Relaxed crystal structures

MnTaN2 (Cmcm), relaxed in r2SCAN:
{"group": "Cmcm", "cell": {"a": 2.951, "b": 5.294, "c": 10.503}, "sites": [["Mn", "4a", 0, 0, 0], ["Ta", "4c", 0, 0.2761, 0.25], ["N", "8f", 0, 0.3931, 0.6255]]}

Mn2TiN3 (P-3m1), relaxed in r2SCAN:
{"group": "P-3m1", "cell": {"a": 2.993, "c": 7.382}, "sites": [["Ti", "1a", 0, 0, 0], ["Mn", "2d", "1/3", "2/3", 0.3372], ["N", "1b", 0, 0, 0.5], ["N", "2d", "1/3", "2/3", 0.8406]]}

Mn2TiN3 (I4/mmm), relaxed in r2SCAN:
{"group": "I4/mmm", "cell": {"a": 2.985, "c": 12.642}, "sites": [["Ti", "2a", 0, 0, 0], ["Mn", "4e", 0, 0, 0.3313], ["N", "2b", 0, 0, 0.5], ["N", "4e", 0, 0, 0.1648]]}

MgMn4N5 (I4/m), relaxed in r2SCAN:
{"group": "I4/m", "cell": {"a": 6.598, "c": 4.219}, "sites": [["Mg", "2a", 0, 0, 0], ["Mn", "8h", 0.2029, 0.4013, 0], ["N", "2b", 0, 0, 0.5], ["N", "8h", 0.3082, 0.1087, 0]]}

LiMn5N6 (C2/m), relaxed in r2SCAN:
{"group": "C2/m", "cell": {"a": 5.062, "b": 8.739, "c": 5.08, "beta": 109.82}, "sites": [["Li", "2b", 0, 0.5, 0], ["Mn", "2c", 0, 0, 0.5], ["Mn", "4h", 0, 0.6644, 0.5], ["Mn", "4g", 0, 0.1667, 0], ["N", "4i", 0.2436, 0, 0.2654], ["N", "8j", 0.259, 0.3271, 0.261]]}

Mn3ScN4 (I4/mmm), relaxed in r2SCAN:
{"group": "I4/mmm", "cell": {"a": 4.337, "c": 8.345}, "sites": [["Sc", "2a", 0, 0, 0], ["Mn", "2b", 0, 0, 0.5], ["Mn", "4d", 0, 0.5, 0.25], ["N", "4c", 0, 0.5, 0], ["N", "4e", 0, 0, 0.2595]]}

Mn2HfN3 (C2/m), relaxed in r2SCAN:
{"group": "C2/m", "cell": {"a": 5.397, "b": 3.196, "c": 7.522, "beta": 92.89}, "sites": [["Mn", "4i", 0.3277, 0, 0.6512], ["Hf", "2a", 0, 0, 0], ["N", "2c", 0, 0, 0.5], ["N", "4i", 0.3449, 0, 0.1598]]}

MgMn4N5 (P1), relaxed in r2SCAN:
{"group": "P1", "cell": {"a": 4.495, "b": 5.421, "c": 5.464, "alpha": 81.07, "beta": 65.94, "gamma": 66.03}, "sites": [["Mg", "1a", 0, 0, 0], ["Mn", "1a", 0.208, 0.2093, 0.4047], ["Mn", "1a", 0.3898, 0.4027, 0.7844], ["Mn", "1a", 0.579, 0.6005, 0.2057], ["Mn", "1a", 0.8267, 0.779, 0.5937], ["N", "1a", 0.1746, 0.9066, 0.3095], ["N", "1a", 0.3795, 0.0973, 0.6822], ["N", "1a", 0.5128, 0.3236, 0.0913], ["N", "1a", 0.7482, 0.4804, 0.4849], ["N", "1a", 0.9376, 0.669, 0.9192]]}

MgMn4N5 (R-3m), relaxed in r2SCAN:
{"group": "R-3m", "cell": {"a": 2.946, "c": 36.539}, "sites": [["Mg", "3a", 0, 0, 0], ["Mn", "6c", 0, 0, 0.3998], ["Mn", "6c", 0, 0, 0.1999], ["N", "6c", 0, 0, 0.2963], ["N", "6c", 0, 0, 0.099], ["N", "3b", 0, 0, 0.5]]}
